Relaxed crystal structures

Mg2GeTe4 (Pnma), relaxed in r2SCAN:
{"group": "Pnma", "cell": {"a": 14.661, "b": 8.519, "c": 6.893}, "sites": [["Mg", "4a", 0, 0, 0], ["Mg", "4c", 0.2322, 0.25, 0.499], ["Ge", "4c", 0.413, 0.25, 0.9094], ["Te", "4c", 0.0739, 0.25, 0.7517], ["Te", "4c", 0.4075, 0.25, 0.2828], ["Te", "8d", 0.169, 0.513, 0.2438]]}

GeSb2Te4 (Pnma), relaxed in r2SCAN:
{"group": "Pnma", "cell": {"a": 8.784, "b": 8.572, "c": 12.329}, "sites": [["Sb", "4a", 0, 0, 0], ["Ge", "4c", 0.2661, 0.25, 0.2295], ["Sb", "4c", 0.2328, 0.25, 0.7356], ["Te", "4c", 0.253, 0.25, 0.0099], ["Te", "4c", 0.2447, 0.25, 0.5052], ["Te", "8d", -0.0128, 0.0091, 0.2535]]}

YGeSbTe4 (Pnma), relaxed in r2SCAN:
{"group": "Pnma", "cell": {"a": 8.813, "b": 8.607, "c": 12.577}, "sites": [["Y", "4a", 0, 0, 0], ["Ge", "4c", 0.267, 0.25, 0.2245], ["Sb", "4c", 0.2319, 0.25, 0.7328], ["Te", "4c", 0.25, 0.25, 0.0105], ["Te", "4c", 0.2465, 0.25, 0.5088], ["Te", "8d", -0.0157, 0.0087, 0.2505]]}

ScGeSbTe4 (Pnma), relaxed in r2SCAN:
{"group": "Pnma", "cell": {"a": 8.825, "b": 8.427, "c": 12.362}, "sites": [["Sc", "4a", 0, 0, 0], ["Ge", "4c", 0.258, 0.25, 0.2313], ["Sb", "4c", 0.2432, 0.25, 0.7393], ["Te", "4c", 0.2338, 0.25, 0.0137], ["Te", "4c", 0.263, 0.25, 0.511], ["Te", "8d", -0.0245, 0.0089, 0.2429]]}

ScGeAsTe4 (Pnma), relaxed in r2SCAN:
{"group": "Pnma", "cell": {"a": 8.694, "b": 8.22, "c": 12.139}, "sites": [["Sc", "4a", 0, 0, 0], ["Ge", "4c", 0.2604, 0.25, 0.2307], ["As", "4c", 0.2239, 0.25, 0.7301], ["Te", "4c", 0.238, 0.25, 0.01], ["Te", "4c", 0.2534, 0.25, 0.5139], ["Te", "8d", -0.0232, 0.0005, 0.2476]]}

BiScGeTe4 (Pnma), relaxed in r2SCAN:
{"group": "Pnma", "cell": {"a": 8.938, "b": 8.499, "c": 12.423}, "sites": [["Sc", "4a", 0, 0, 0], ["Ge", "4c", 0.2627, 0.25, 0.2314], ["Bi", "4c", 0.2491, 0.25, 0.744], ["Te", "4c", 0.2316, 0.25, 0.0145], ["Te", "4c", 0.2691, 0.25, 0.5087], ["Te", "8d", -0.0227, 0.0119, 0.2415]]}

LuGeAsTe4 (Pnma), relaxed in r2SCAN:
{"group": "Pnma", "cell": {"a": 8.684, "b": 8.348, "c": 12.308}, "sites": [["Lu", "4a", 0, 0, 0], ["Ge", "4c", 0.2657, 0.25, 0.226], ["As", "4c", 0.2177, 0.25, 0.7257], ["Te", "4c", 0.2486, 0.25, 0.0082], ["Te", "4c", 0.2433, 0.25, 0.5125], ["Te", "8d", -0.0182, 0.0002, 0.2517]]}

ScGeTe3 (R-3), relaxed in r2SCAN:
{"group": "R-3", "cell": {"a": 7.132, "c": 22.177}, "sites": [["Sc", "6c", 0, 0, 0.3336], ["Ge", "6c", 0, 0, 0.054], ["Te", "18f", 0.3513, 0.0008, 0.0841]]}

InGeSbTe4 (Pnma), relaxed in r2SCAN:
{"group": "Pnma", "cell": {"a": 8.771, "b": 8.481, "c": 12.434}, "sites": [["In", "4a", 0, 0, 0], ["Ge", "4c", 0.2597, 0.25, 0.2301], ["Sb", "4c", 0.2385, 0.25, 0.736], ["Te", "4c", 0.2361, 0.25, 0.0113], ["Te", "4c", 0.2586, 0.25, 0.5081], ["Te", "8d", -0.0221, 0.01, 0.252]]}

ScGeSbTe4 (P21/m), relaxed in r2SCAN:
{"group": "P2_1/m", "cell": {"a": 7.228, "b": 4.185, "c": 14.901, "beta": 99.25}, "sites": [["Sc", "2e", 0.2538, 0.25, 0.0017], ["Ge", "2e", 0.6738, 0.25, 0.2707], ["Sb", "2e", 0.8333, 0.25, 0.7288], ["Te", "2e", 0.9527, 0.25, 0.1141], ["Te", "2e", 0.544, 0.25, 0.8857], ["Te", "2e", 0.3821, 0.25, 0.3792], ["Te", "2e", 0.1352, 0.25, 0.6233]]}

ScGeSbTe4 (Pnma), relaxed in r2SCAN:
{"group": "Pnma", "cell": {"a": 12.777, "b": 4.176, "c": 16.83}, "sites": [["Sc", "4c", 0.32, 0.25, 0.326], ["Sb", "4c", 0.1703, 0.25, 0.0292], ["Ge", "4c", 0.048, 0.75, 0.3725], ["Te", "4c", 0.1916, 0.75, 0.2548], ["Te", "4c", 0.4201, 0.25, 0.1698], ["Te", "4c", 0.1891, 0.25, 0.4736], ["Te", "4c", 0.4617, 0.75, 0.3938]]}

YGeSbTe4 (Pnma), relaxed in r2SCAN:
{"group": "Pnma", "cell": {"a": 8.917, "b": 8.59, "c": 12.732}, "sites": [["Y", "4a", 0, 0, 0], ["Ge", "4c", 0.2174, 0.25, 0.2137], ["Sb", "4c", 0.2851, 0.25, 0.723], ["Te", "4c", 0.2464, 0.25, 0.0037], ["Te", "4c", 0.2502, 0.25, 0.5035], ["Te", "8d", 0.9948, 0.5093, 0.7549]]}

YGeTe3 (R-3), relaxed in r2SCAN:
{"group": "R-3", "cell": {"a": 7.365, "c": 22.559}, "sites": [["Y", "6c", 0, 0, 0.3334], ["Ge", "6c", 0, 0, 0.0534], ["Te", "18f", 0.3378, 0, 0.0863]]}

YGeSbTe4 (P21/m), relaxed in r2SCAN:
{"group": "P2_1/m", "cell": {"a": 7.381, "b": 4.274, "c": 14.969, "beta": 99.58}, "sites": [["Y", "2e", 0.253, 0.25, 0.0017], ["Ge", "2e", 0.6797, 0.25, 0.2769], ["Sb", "2e", 0.8282, 0.25, 0.721], ["Te", "2e", 0.9559, 0.25, 0.124], ["Te", "2e", 0.5394, 0.25, 0.8762], ["Te", "2e", 0.3858, 0.25, 0.3836], ["Te", "2e", 0.1298, 0.25, 0.6193]]}

YGeSbTe4 (Cm), relaxed in r2SCAN:
{"group": "Cm", "cell": {"a": 15.056, "b": 4.259, "c": 7.714, "beta": 100.4}, "sites": [["Y", "2a", 0, 0, 0], ["Ge", "2a", 0.7122, 0, 0.232], ["Sb", "2a", 0.2739, 0, 0.7566], ["Te", "2a", 0.6227, 0, 0.8803], ["Te", "2a", 0.374, 0, 0.1116], ["Te", "2a", 0.1192, 0, 0.362], ["Te", "2a", 0.8776, 0, 0.6233]]}
